Relaxed point defects in Ca2Zr7O16 (R-3)

Each is one defect in a periodic cell, named by the atoms that it adds and removes. Nearby atoms may have rearranged, and its site needn't be the most stable one. Unless it was free, the lattice is the bulk crystal's, which may come from another functional.

One Zr vacancy (Ca6O48Zr20, charge -4), loosely relaxed in r2SCAN:
74
Lattice="-3.1839 -1.8382 -8.8384 9.5517 -5.5147 0 0 -11.0294 0" pbc="T T T"
Zr 3.171 -12.844 -8.836
Ca -0.02 -11.024 -8.799
Ca 3.179 -9.184 -8.83
O 1.329 -12.807 -7.794
O 4.128 -11.274 -7.789
O 0.929 -8.982 -7.845
O 4.512 -7.472 -7.751
O -1.809 -7.252 -7.77
O 0.938 -5.813 -7.791
O -2.301 -3.48 -7.774
O 4.024 -14.389 -7.737
O -2.128 -11.416 -7.667
O 0.025 -3.701 -6.464
O 6.366 -14.705 -6.398
O 3.206 -5.514 -6.409
O 6.367 -11.051 -6.325
O 0.041 -11.043 -6.29
O 3.172 -9.225 -6.329
Zr 4.381 -14.943 -5.81
Zr 0.816 -12.883 -5.814
Zr 7.227 -12.885 -5.758
Zr 4.387 -10.835 -5.802
Zr 1.152 -9.399 -5.814
Zr 3.979 -7.353 -5.819
Zr 1.22 -5.306 -5.841
Zr -1.987 -3.907 -5.833
Zr -1.937 -10.748 -5.729
O -0.882 -8.825 -5.476
O 2.392 -11.405 -5.272
O 1.804 -7.377 -5.302
O 5.509 -5.749 -5.264
O -1.302 -1.969 -5.253
O 2.204 -14.419 -5.247
O 4.966 -12.965 -5.216
O 5.414 -8.868 -5.243
O -0.804 -5.737 -5.248
O 1.22 -9.479 -3.761
O 7.643 -16.613 -3.671
O 7.023 -12.292 -3.681
O 4.112 -4.055 -3.66
O 0.838 -12.641 -3.602
O 4.485 -10.878 -3.633
O 7.315 -9.439 -3.608
O 4.001 -7.173 -3.631
O 1.426 -5.451 -3.649
Zr 5.252 -13.113 -3.013
Zr 2.395 -11.02 -3.031
Zr 5.15 -8.937 -3.016
Zr 1.9 -7.599 -3.029
Zr 8.313 -7.559 -3.029
Zr -0.852 -5.626 -3.026
Zr 5.62 -5.468 -3.028
Zr 1.99 -3.468 -3.033
O 3.213 -12.89 -2.545
O 0.007 -7.326 -2.484
O -0.003 -3.718 -2.47
O 6.293 -14.69 -2.437
O 6.327 -7.354 -2.423
O 3.185 -9.18 -2.296
O 1.789 -11.104 -1.089
O 5.501 -9.433 -1.058
O 8.624 -7.079 -1.076
O 4.996 -5.55 -1.063
O 2.312 -3.912 -1.076
O 5.401 -12.55 -1.043
O 8.162 -11.046 -1.043
O 2.225 -7.063 -1.047
O 8.615 -14.853 -0.656
Ca 6.428 -14.677 -0.102
Ca 9.491 -12.868 -0.093
Zr 9.504 -16.449 -0.012
Zr 3.184 -5.538 -0.002
Ca 0.002 -3.661 -0.001
Ca 3.159 -1.843 -0.022

One Zr vacancy (Ca6O48Zr20, charge -3, atomic moments summing to 0.8 μB), loosely relaxed in r2SCAN:
74
Lattice="-3.1839 -1.8382 -8.8384 9.5517 -5.5147 0 0 -11.0294 0" pbc="T T T"
Zr 3.167 -12.839 -8.833
Ca -0.017 -11.012 -8.825
Ca 3.165 -9.187 -8.834
Zr -3.157 -1.925 -8.812
O 1.327 -12.816 -7.799
O 4.127 -11.27 -7.795
O 0.923 -8.984 -7.847
O 4.545 -7.424 -7.776
O -1.819 -7.261 -7.777
O 0.94 -5.8 -7.793
O -2.296 -3.483 -7.772
O 4.029 -14.387 -7.737
O -2.251 -11.398 -7.713
O 0.011 -3.705 -6.453
O 6.367 -14.702 -6.395
O 3.177 -9.211 -6.351
O 3.207 -5.514 -6.4
O -0.002 -11.052 -6.341
O 6.373 -11.047 -6.339
Zr 4.38 -14.935 -5.803
Zr 0.807 -12.881 -5.827
Zr 7.225 -12.886 -5.752
Zr 4.385 -10.828 -5.813
Zr 1.147 -9.41 -5.825
Zr 3.984 -7.35 -5.819
Zr 1.218 -5.31 -5.833
Zr -1.985 -3.929 -5.79
Zr -1.949 -10.736 -5.709
O -0.887 -8.833 -5.469
O 2.374 -11.389 -5.293
O 5.417 -8.872 -5.25
O 1.801 -7.385 -5.304
O -1.322 -1.963 -5.263
O 2.2 -14.422 -5.241
O 4.974 -12.959 -5.217
O -0.808 -5.746 -5.242
O 5.51 -5.739 -5.247
O 1.206 -9.485 -3.767
O 7.655 -16.597 -3.667
O 7.026 -12.298 -3.672
O 0.834 -12.637 -3.613
O 4.483 -10.884 -3.641
O 7.321 -9.452 -3.62
O 3.999 -7.177 -3.637
O 1.415 -5.461 -3.639
O 4.138 -4.037 -3.643
Zr 2.393 -11.024 -3.057
Zr 8.311 -7.567 -3.061
Zr 5.261 -13.126 -3.004
Zr 5.14 -8.941 -3.02
Zr 1.892 -7.607 -3.036
Zr -0.846 -5.641 -3.019
Zr 5.627 -5.462 -3.014
Zr 1.989 -3.466 -3.033
O 3.214 -12.887 -2.548
O -0.009 -3.711 -2.479
O 6.335 -14.693 -2.384
O 6.337 -7.359 -2.438
O -0.002 -7.346 -2.449
O 3.176 -9.189 -2.31
O 1.784 -11.116 -1.092
O 5.487 -9.428 -1.059
O 2.242 -7.059 -1.057
O 8.624 -7.081 -1.084
O 4.999 -5.557 -1.056
O 2.306 -3.911 -1.073
O 5.403 -12.555 -1.037
O 8.169 -11.028 -1.037
O 8.679 -14.788 -0.617
Ca 6.367 -14.661 -0.056
Ca 0.002 -7.219 -0.061
Zr 3.188 -5.537 -0.005
Ca -0.002 -3.691 -0.013
Ca 3.195 -1.857 -0.029

One interstitial O atom (Ca6O49Zr21, charge -2), loosely relaxed in r2SCAN:
76
Lattice="-3.1839 -1.8382 -8.8384 9.5517 -5.5147 0 0 -11.0294 0" pbc="T T T"
Zr 3.194 -12.87 -8.831
Ca 3.146 -9.176 -8.829
Zr 6.369 -7.345 -8.771
Ca 0.011 -3.719 -8.823
O -2.109 -11.059 -8.003
O 4.285 -7.312 -8.012
O -2.166 -3.668 -7.994
O 4.044 -14.471 -7.754
O 0.877 -8.978 -7.795
O -1.84 -7.317 -7.79
O 0.958 -5.782 -7.793
O 1.372 -12.817 -7.744
O 4.142 -11.33 -7.748
O 6.373 -7.344 -6.624
O 6.379 -14.735 -6.38
O 3.205 -9.152 -6.369
O -0.034 -3.678 -6.369
O -0.048 -11.035 -6.286
O 6.392 -10.992 -6.282
O 3.214 -5.565 -6.282
Zr -2.116 -11.033 -5.985
Zr 4.287 -7.341 -5.988
Zr -2.135 -3.67 -5.98
Zr 4.35 -14.91 -5.788
Zr 0.83 -12.858 -5.78
Zr 7.217 -12.861 -5.808
Zr 4.369 -10.837 -5.781
Zr 1.151 -9.384 -5.806
Zr 1.179 -5.347 -5.815
O 2.227 -14.393 -5.223
O 4.982 -12.936 -5.219
O 2.343 -11.271 -5.218
O -0.917 -8.789 -5.208
O 1.652 -7.431 -5.216
O -0.78 -5.854 -5.211
O 5.324 -9.015 -5.123
O 5.465 -5.607 -5.119
O -1.223 -1.924 -5.109
O 4.042 -7.147 -3.65
O 7.72 -16.477 -3.615
O 7.175 -12.624 -3.598
O 0.978 -9.533 -3.598
O 7.339 -9.479 -3.608
O 1.398 -5.42 -3.61
O 4.144 -3.945 -3.556
O 0.881 -12.639 -3.546
O 4.534 -10.985 -3.544
Zr 8.38 -14.512 -3.055
Zr 2.001 -7.557 -3.093
Zr -0.826 -5.518 -3.084
Zr 5.169 -13.079 -2.999
Zr 2.367 -11.038 -2.968
Zr 5.171 -8.968 -3.005
Zr 8.368 -7.579 -2.976
Zr 5.578 -5.503 -3.005
Zr 2.007 -3.454 -3.005
O 0 -7.351 -2.535
O 6.362 -7.35 -2.468
O 6.378 -14.697 -2.406
O 3.184 -12.87 -2.444
O 3.175 -9.175 -2.409
O 0.002 -3.697 -2.414
O 8.724 -14.986 -1.088
O 8.152 -11.088 -1.092
O 2.252 -7 -1.127
O 4.967 -5.552 -1.069
O 2.318 -3.945 -1.067
O 5.424 -12.585 -1.043
O 1.819 -11.062 -1.027
O 5.491 -9.443 -1.041
O 8.632 -7.06 -1.033
Ca 0.035 -7.331 -0.056
Ca 3.218 -9.168 -0.009
Zr 3.174 -5.526 -0.009
Ca 0.012 -3.728 -0.007
Ca 6.32 -3.66 -0.008

One interstitial Ca atom (Ca7O48Zr21, charge +2), loosely relaxed in r2SCAN:
76
Lattice="-3.1839 -1.8382 -8.8384 9.5517 -5.5147 0 0 -11.0294 0" pbc="T T T"
Ca 6.381 -14.691 -8.797
Zr -3.163 -12.865 -8.812
Zr 0.009 -7.327 -8.794
Ca -3.147 -5.535 -8.817
Ca 3.175 -5.504 -8.816
Ca 0.014 -3.703 -8.823
O 4.149 -14.573 -7.81
O -2.252 -11.297 -7.761
O 4.56 -7.296 -7.77
O 0.961 -5.772 -7.764
O -2.31 -3.42 -7.756
O 1.508 -12.919 -7.697
O 4.134 -11.486 -7.666
Ca 2.049 -10.807 -7.69
O 0.832 -8.862 -7.673
O -1.819 -7.303 -7.749
O 6.399 -14.707 -6.35
O 0.055 -11.024 -6.372
O 3.176 -9.21 -6.426
O -0.007 -3.679 -6.394
O 6.392 -11.018 -6.321
O 3.201 -5.526 -6.308
Zr 4.392 -14.951 -5.798
Zr 0.798 -12.906 -5.761
Zr 7.183 -12.847 -5.796
Zr -1.961 -10.82 -5.797
Zr 4.004 -7.368 -5.803
Zr 1.214 -5.278 -5.808
Zr -1.995 -3.89 -5.804
Zr 4.446 -10.809 -5.731
Zr 1.067 -9.267 -5.627
O 2.217 -14.408 -5.21
O 5.007 -12.945 -5.208
O 2.347 -11.229 -5.232
O -0.954 -8.864 -5.191
O 5.398 -8.881 -5.194
O 1.828 -7.401 -5.189
O -0.815 -5.753 -5.209
O 5.551 -5.763 -5.232
O -1.362 -1.902 -5.216
O 7.754 -16.458 -3.61
O 0.858 -12.628 -3.605
O 7.207 -12.619 -3.574
O 4.582 -10.961 -3.574
O 7.344 -9.497 -3.593
O 4.044 -7.107 -3.591
O 1.4 -5.434 -3.586
O 4.162 -3.991 -3.616
O 0.96 -9.493 -3.539
Zr 8.361 -14.482 -2.955
Zr 5.178 -13.113 -3.032
Zr 2.391 -11.056 -3.031
Zr 5.211 -8.97 -2.974
Zr 8.373 -7.568 -3.025
Zr 2.016 -7.512 -2.978
Zr -0.777 -5.52 -3.04
Zr 5.556 -5.518 -3.043
Zr 2.015 -3.462 -2.987
O 3.197 -12.866 -2.484
O 3.191 -9.188 -2.45
O 0.014 -7.342 -2.506
O 6.39 -7.339 -2.48
O 6.364 -14.717 -2.423
O 0.006 -3.668 -2.433
O 1.819 -11.048 -1.063
O 8.642 -7.023 -1.08
O 5.001 -5.539 -1.064
O 8.68 -14.933 -1.028
O 5.426 -12.66 -1.039
O 8.276 -11.082 -1.041
O 5.535 -9.462 -1.008
O 2.235 -7.084 -1.022
O 2.297 -3.907 -1.031
Ca 2.826 -9.185 -0.165
Ca 6.562 -6.988 -0.171
Zr 6.509 -11.244 -0.078

One interstitial Ca atom (Ca7O48Zr21, charge +1, atomic moments summing to 0.6 μB), loosely relaxed in r2SCAN:
76
Lattice="-3.1839 -1.8382 -8.8384 9.5517 -5.5147 0 0 -11.0294 0" pbc="T T T"
Ca 6.375 -14.69 -8.802
Zr -3.169 -12.863 -8.813
Zr 0.007 -7.341 -8.79
Ca -3.155 -5.539 -8.805
Ca 3.179 -5.503 -8.807
O 4.152 -14.585 -7.808
O 4.562 -7.276 -7.77
O 0.966 -5.775 -7.769
O -2.323 -3.428 -7.761
O 1.484 -12.933 -7.724
O -2.274 -11.3 -7.738
Ca 2.042 -10.822 -7.716
O 0.818 -8.879 -7.683
O -1.822 -7.288 -7.744
O 4.133 -11.536 -7.645
O 3.201 -9.215 -6.598
O 6.405 -14.7 -6.354
O 0.059 -11.024 -6.367
O -0.015 -3.682 -6.403
O 6.377 -11.018 -6.304
O 3.208 -5.532 -6.297
Zr 4.399 -14.959 -5.796
Zr 0.792 -12.912 -5.767
Zr 7.187 -12.848 -5.784
Zr -1.95 -10.805 -5.777
Zr 3.968 -7.412 -5.791
Zr 1.217 -5.277 -5.814
Zr -2 -3.892 -5.804
Zr 4.415 -10.78 -5.722
Zr 1.153 -9.285 -5.59
O 2.351 -11.284 -5.277
O 2.222 -14.407 -5.222
O 5.015 -12.951 -5.195
O -0.943 -8.869 -5.176
O 5.417 -8.862 -5.207
O 1.785 -7.368 -5.226
O -0.82 -5.75 -5.211
O 5.552 -5.748 -5.216
O -1.367 -1.897 -5.22
O 7.759 -16.461 -3.599
O 0.853 -12.635 -3.613
O 7.209 -12.612 -3.566
O 4.603 -10.958 -3.564
O 7.358 -9.493 -3.604
O 4.033 -7.09 -3.579
O 1.399 -5.426 -3.591
O 4.152 -3.987 -3.608
O 0.925 -9.524 -3.49
Zr 8.362 -14.473 -2.957
Zr 5.171 -13.112 -3.034
Zr 2.413 -10.995 -3.047
Zr 5.185 -8.968 -2.983
Zr 2.036 -7.559 -2.999
Zr 8.372 -7.574 -3.029
Zr -0.759 -5.518 -3.043
Zr 5.557 -5.514 -3.047
Zr 2.014 -3.449 -2.989
O 3.192 -12.842 -2.498
O 0.025 -7.344 -2.525
O 6.381 -7.339 -2.497
O 6.361 -14.716 -2.43
O 0.007 -3.667 -2.414
O 3.218 -9.179 -2.297
O 1.809 -11.042 -1.06
O 8.633 -7.022 -1.082
O 4.996 -5.532 -1.067
O 8.677 -14.921 -1.023
O 5.427 -12.674 -1.036
O 8.29 -11.1 -1.041
O 5.612 -9.479 -1.031
O 2.211 -7.067 -1.03
O 2.307 -3.897 -1.036
Ca 6.553 -6.968 -0.174
Zr 6.514 -11.246 -0.085
Ca 2.795 -9.163 -0.096
Ca 3.194 -1.85 0.001

One interstitial Zr atom (Ca6O48Zr22, charge +4), loosely relaxed in r2SCAN:
76
Lattice="-3.1839 -1.8382 -8.8384 9.5517 -5.5147 0 0 -11.0294 0" pbc="T T T"
Ca -3.156 -9.182 -8.792
Ca 3.166 -5.506 -8.799
Zr -3.16 -1.854 -8.811
O 4.132 -14.53 -7.814
O 0.99 -9.062 -7.812
O 4.557 -7.341 -7.753
O -2.293 -3.427 -7.767
O 1.533 -12.799 -7.67
O 4.049 -11.417 -7.668
O -2.206 -11.33 -7.749
O -1.743 -7.349 -7.713
O 0.965 -5.844 -7.745
Zr 2.099 -10.853 -7.524
O 6.383 -14.719 -6.364
O 6.379 -11.009 -6.374
O 0.005 -3.666 -6.446
O 0.16 -10.979 -6.327
O 3.103 -9.303 -6.348
O 3.218 -5.515 -6.328
Zr 4.395 -14.953 -5.797
Zr 7.149 -12.833 -5.799
Zr -1.98 -10.85 -5.806
Zr 4.012 -7.369 -5.81
Zr 1.219 -5.253 -5.818
Zr -1.982 -3.883 -5.815
Zr 0.791 -12.934 -5.689
Zr 4.494 -10.831 -5.636
Zr 0.888 -9.044 -5.639
O 2.473 -11.489 -5.336
O 2.202 -14.427 -5.201
O 5.033 -12.932 -5.201
O 5.378 -8.889 -5.151
O -1.035 -8.846 -5.177
O 1.841 -7.341 -5.23
O 5.555 -5.788 -5.25
O -0.828 -5.728 -5.217
O -1.355 -1.903 -5.217
O 0.989 -9.505 -3.652
O 7.743 -16.451 -3.608
O 0.853 -12.612 -3.599
O 7.201 -12.611 -3.564
O 7.322 -9.5 -3.567
O 4.053 -7.105 -3.591
O 1.407 -5.446 -3.593
O 4.18 -3.987 -3.639
O 4.599 -10.954 -3.525
Zr 2.374 -11.068 -3.056
Zr -0.773 -5.525 -3.053
Zr 5.56 -5.504 -3.054
Zr 5.178 -13.113 -3.021
Zr 5.193 -8.927 -2.963
Zr 8.371 -7.575 -3.017
Zr 2.025 -7.494 -2.984
Zr 2.022 -3.476 -3.004
Zr 8.337 -14.496 -2.916
O 3.19 -12.878 -2.495
O 3.185 -9.189 -2.475
O 0.016 -7.361 -2.532
O 6.386 -7.337 -2.478
O 0.018 -3.671 -2.456
O 6.358 -14.703 -2.387
O 1.8 -11.06 -1.111
O 8.651 -7.046 -1.077
O 4.992 -5.517 -1.089
O 8.684 -14.932 -1.001
O 5.391 -12.622 -1.021
O 8.281 -11.055 -1.034
O 2.225 -7.085 -1.033
O 2.308 -3.934 -1.033
O 5.418 -9.271 -0.774
Ca 2.83 -9.179 -0.227
Ca 6.533 -6.959 -0.22
Zr 6.529 -11.267 -0.105
Zr 3.194 -5.479 -0.009
Ca 0.056 -3.67 -0.005
Ca 3.157 -1.875 -0.015

One interstitial Zr atom (Ca6O48Zr22, charge +3, atomic moments summing to 0.8 μB), loosely relaxed in r2SCAN:
76
Lattice="-3.1839 -1.8382 -8.8384 9.5517 -5.5147 0 0 -11.0294 0" pbc="T T T"
Ca 3.178 -16.528 -8.822
Ca 6.375 -14.691 -8.811
Zr 0.026 -7.352 -8.815
Ca -3.125 -5.518 -8.832
Zr -3.171 -1.834 -8.811
O 0.972 -9.053 -7.863
O 4.14 -14.55 -7.824
O -2.261 -11.291 -7.765
O 4.562 -7.278 -7.767
O -1.771 -7.328 -7.734
O 0.97 -5.833 -7.749
O -2.312 -3.418 -7.747
O 1.561 -12.873 -7.65
O 4.061 -11.487 -7.623
Zr 2.083 -10.876 -7.504
O 3.22 -9.26 -6.484
O 6.381 -14.705 -6.355
O 0.083 -11.065 -6.428
O 6.389 -11.02 -6.351
O -0.003 -3.684 -6.431
O 3.211 -5.51 -6.314
Zr 4.389 -14.945 -5.803
Zr 7.19 -12.856 -5.799
Zr -1.969 -10.824 -5.814
Zr 4.017 -7.36 -5.814
Zr 1.219 -5.288 -5.815
Zr -1.991 -3.89 -5.804
Zr 0.761 -12.946 -5.702
Zr 4.502 -10.808 -5.654
Zr 1.06 -9.249 -5.626
O 2.36 -11.257 -5.279
O 2.199 -14.416 -5.203
O 5.011 -12.926 -5.201
O -0.972 -8.888 -5.216
O 1.87 -7.399 -5.225
O 5.554 -5.77 -5.246
O -0.823 -5.73 -5.206
O -1.362 -1.916 -5.206
O 5.389 -8.886 -5.148
O 7.747 -16.463 -3.617
O 0.848 -12.612 -3.606
O 7.207 -12.617 -3.586
O 7.321 -9.496 -3.555
O 4.051 -7.104 -3.587
O 1.402 -5.449 -3.599
O 4.17 -3.986 -3.637
O 4.587 -10.946 -3.534
O 0.954 -9.501 -3.541
Zr 5.563 -5.506 -3.057
Zr 8.363 -14.487 -2.962
Zr 5.18 -13.112 -3.033
Zr 2.368 -11.053 -3.011
Zr 8.366 -7.57 -2.999
Zr 2.002 -7.501 -2.996
Zr -0.782 -5.517 -3.046
Zr 2.029 -3.48 -2.991
Zr 5.192 -8.928 -2.936
O 3.19 -12.874 -2.499
O 3.182 -9.18 -2.462
O 0.001 -7.337 -2.507
O 6.384 -7.329 -2.469
O 0.023 -3.669 -2.45
O 6.365 -14.702 -2.425
O 1.825 -11.063 -1.063
O 8.646 -7.047 -1.062
O 4.992 -5.491 -1.093
O 8.683 -14.942 -1.038
O 5.397 -12.629 -1.036
O 8.267 -11.037 -1.035
O 2.209 -7.061 -1.045
O 2.318 -3.934 -1.034
O 5.422 -9.292 -0.819
Ca 2.813 -9.133 -0.2
Ca 6.514 -6.945 -0.189
Zr 6.514 -11.253 -0.09
Ca 3.169 -1.883 -0.006

O in place of one Ca atom (Ca5O49Zr21, charge -2), loosely relaxed in r2SCAN:
75
Lattice="-3.1839 -1.8382 -8.8384 9.5517 -5.5147 0 0 -11.0294 0" pbc="T T T"
Ca 6.358 -14.689 -8.832
Zr 3.166 -12.932 -8.837
Ca 6.255 -11.02 -8.82
Zr -0.068 -7.332 -8.826
Ca 3.162 -5.613 -8.818
Zr -3.11 -12.753 -8.733
O 4.056 -14.597 -7.808
O 1.359 -12.831 -7.774
O -2.141 -11.229 -7.786
O -1.942 -7.272 -7.789
O 0.913 -5.79 -7.766
O -2.335 -3.402 -7.744
O 4.134 -11.596 -7.639
O 0.614 -8.862 -7.647
O 4.767 -7.087 -7.609
O 6.36 -14.71 -6.434
O 3.16 -9.174 -6.385
O -0.036 -3.681 -6.388
O -0.002 -11.04 -6.274
O 6.331 -11.015 -6.296
O 3.141 -5.545 -6.288
Zr 4.351 -14.95 -5.833
Zr 0.798 -12.875 -5.819
Zr 7.123 -12.86 -5.82
Zr -1.991 -10.781 -5.784
Zr 4.307 -10.817 -5.829
Zr 1.176 -9.391 -5.82
Zr 3.984 -7.369 -5.811
Zr 1.166 -5.306 -5.812
Zr -2.038 -3.901 -5.798
O 2.208 -14.417 -5.263
O 4.994 -12.991 -5.208
O 2.332 -11.265 -5.216
O -1.03 -8.882 -5.184
O 5.383 -8.875 -5.218
O 1.727 -7.421 -5.212
O -0.869 -5.776 -5.23
O 5.534 -5.689 -5.194
O -1.424 -1.914 -5.211
O 0.857 -12.696 -3.707
O 3.953 -7.057 -3.652
O 7.792 -16.477 -3.585
O 7.158 -12.625 -3.578
O 4.513 -10.989 -3.622
O 0.952 -9.516 -3.589
O 7.302 -9.547 -3.626
O 1.338 -5.424 -3.599
O 4.102 -3.966 -3.598
Zr 8.349 -14.49 -3.007
Zr 5.133 -13.115 -2.998
Zr 2.38 -11.011 -2.975
Zr 5.202 -8.997 -3.025
Zr 1.969 -7.551 -3.028
Zr 8.322 -7.535 -3.023
Zr -0.85 -5.525 -3.017
Zr 5.489 -5.537 -2.999
Zr 1.95 -3.443 -3.007
O 6.316 -7.355 -2.658
O 3.138 -12.862 -2.481
O 3.191 -9.143 -2.486
O -0.027 -7.357 -2.52
O -0.07 -3.681 -2.456
O 6.359 -14.736 -2.445
O -0.033 -1.318 -1.442
O 5.492 -9.671 -1.184
O 8.683 -14.951 -1.054
O 8.187 -11.103 -1.058
O 2.191 -7.055 -1.074
O 4.791 -5.467 -1.149
O 5.376 -12.706 -1.021
O 2.018 -10.938 -0.975
O 2.2 -3.869 -1.036
O 8.207 -7.275 -0.849
Ca 3.294 -9.135 -0.005
Ca 3.152 -1.826 -0.006

O in place of one Ca atom (Ca5O49Zr21, charge -1, atomic moments summing to 0.8 μB), loosely relaxed in r2SCAN:
75
Lattice="-3.1839 -1.8382 -8.8384 9.5517 -5.5147 0 0 -11.0294 0" pbc="T T T"
Ca 6.332 -11.175 -8.766
Ca -3.167 -9.162 -8.836
Zr -0.023 -7.337 -8.829
Ca 3.18 -5.613 -8.82
Zr -3.021 -12.653 -8.665
O 4.072 -14.588 -7.806
O 1.347 -12.815 -7.79
O -2.068 -11.149 -7.788
O -1.888 -7.303 -7.765
O 0.931 -5.781 -7.772
O -2.346 -3.435 -7.83
O 0.655 -8.876 -7.663
O 4.771 -7.131 -7.653
O 4.139 -11.633 -7.626
O 6.372 -14.696 -6.412
O 3.174 -9.184 -6.369
O -0.025 -3.669 -6.398
O 6.342 -11.031 -6.337
O 3.156 -5.54 -6.291
O 0.016 -11.026 -6.248
Zr -2.037 -3.924 -5.864
Zr 4.358 -14.939 -5.836
Zr 0.831 -12.857 -5.836
Zr 7.148 -12.852 -5.793
Zr 4.326 -10.826 -5.833
Zr -1.965 -10.732 -5.752
Zr 1.192 -9.374 -5.822
Zr 4.002 -7.368 -5.822
Zr 1.178 -5.298 -5.818
O -1.429 -1.914 -5.264
O 2.212 -14.39 -5.239
O 5.016 -12.981 -5.192
O 2.344 -11.292 -5.209
O -1.009 -8.863 -5.173
O 5.417 -8.874 -5.24
O 1.743 -7.406 -5.216
O -0.861 -5.764 -5.238
O 5.544 -5.691 -5.21
O 7.333 -9.523 -3.674
O 3.975 -7.096 -3.656
O 7.789 -16.468 -3.621
O 0.801 -12.644 -3.626
O 7.181 -12.606 -3.569
O 4.523 -10.967 -3.634
O 0.972 -9.495 -3.603
O 1.33 -5.398 -3.595
O 4.119 -3.965 -3.595
Zr 8.268 -7.606 -3.183
Zr 8.381 -14.482 -2.989
Zr 5.153 -13.111 -2.994
Zr 2.374 -11.02 -3.014
Zr 5.184 -8.993 -3.032
Zr 1.986 -7.556 -3.025
Zr -0.826 -5.509 -3.015
Zr 5.505 -5.524 -3.006
Zr 1.953 -3.431 -2.992
O 6.331 -7.344 -2.66
O 3.155 -12.856 -2.5
O -0.006 -7.338 -2.527
O 6.388 -14.731 -2.446
O 3.185 -9.166 -2.429
O -0.07 -3.62 -2.407
O 8.662 -6.665 -1.264
O 5.523 -9.648 -1.192
O 8.211 -11.101 -1.058
O 2.22 -7.036 -1.084
O 4.842 -5.47 -1.139
O 8.747 -14.925 -1.041
O 5.381 -12.7 -1.022
O 1.857 -11.045 -1.046
O 2.214 -3.876 -1.033
O 7.956 -7.667 -0.723
Zr 6.363 -11.097 -0.014
Ca 3.348 -9.09 -0.003
Ca 3.169 -1.846 -0.015

O in place of one Ca atom (Ca5O49Zr21, charge +1, atomic moments summing to 0.9 μB), loosely relaxed in r2SCAN:
75
Lattice="-3.1839 -1.8382 -8.8384 9.5517 -5.5147 0 0 -11.0294 0" pbc="T T T"
Ca 6.372 -14.672 -8.822
Ca 6.312 -11.135 -8.799
Zr -0.033 -7.33 -8.826
O 4.535 -7.535 -8.013
O 4.079 -14.563 -7.812
O 1.377 -12.819 -7.787
O -2.118 -11.22 -7.785
O -1.901 -7.312 -7.791
O 0.922 -5.761 -7.783
O -2.349 -3.39 -7.837
O 4.153 -11.516 -7.705
O 0.699 -8.832 -7.646
O 6.39 -14.735 -6.393
O 3.223 -5.627 -6.432
O -0.017 -3.671 -6.419
O 0.023 -11.031 -6.289
O 6.368 -11.022 -6.348
O 3.175 -9.157 -6.308
Zr 4.376 -14.965 -5.851
Zr 0.853 -12.871 -5.854
Zr 4.358 -10.819 -5.875
Zr -2.015 -3.925 -5.868
Zr 7.163 -12.859 -5.82
Zr -1.952 -10.774 -5.753
Zr 1.176 -9.373 -5.815
Zr 1.193 -5.309 -5.836
Zr 3.937 -7.366 -5.649
O 2.22 -14.451 -5.263
O 5.433 -8.835 -5.278
O -0.828 -5.771 -5.257
O 5.541 -5.793 -5.266
O -1.392 -1.918 -5.258
O 5.021 -12.984 -5.244
O 2.363 -11.308 -5.237
O -0.991 -8.884 -5.171
O 1.784 -7.388 -5.158
O 4.563 -10.971 -3.674
O 7.357 -9.511 -3.699
O 7.788 -16.495 -3.6
O 0.813 -12.626 -3.603
O 7.206 -12.605 -3.597
O 0.978 -9.511 -3.587
O 3.985 -7.104 -3.623
O 1.303 -5.394 -3.567
O 4.151 -3.994 -3.637
Zr 8.275 -7.585 -3.203
Zr 2.442 -11.036 -3.116
Zr 8.385 -14.482 -3.015
Zr 5.174 -13.112 -3.043
Zr 5.229 -9.019 -3.021
Zr 1.964 -7.587 -2.965
Zr -0.82 -5.516 -3.013
Zr 5.523 -5.528 -2.993
Zr 1.951 -3.44 -2.985
O 6.374 -7.366 -2.564
O 6.401 -14.727 -2.468
O 3.182 -12.865 -2.549
O 3.211 -9.186 -2.463
O -0.016 -7.364 -2.476
O -0.101 -3.572 -2.364
O 5.531 -9.642 -1.191
O 4.84 -5.445 -1.154
O 5.398 -12.677 -1.06
O 1.959 -11.063 -1.081
O 8.215 -11.097 -1.068
O 8.717 -15.02 -1.031
O 2.245 -7.08 -1.047
O 2.225 -3.866 -1.043
O 8.434 -6.961 -0.873
Ca 6.249 -3.665 -0.06
Ca 3.223 -12.893 -0.027
Zr 6.385 -11.082 -0.016
Zr 0.361 -10.842 -0.013
Ca 3.442 -9.052 -0.001
O 7.359 -6.722 -0.031
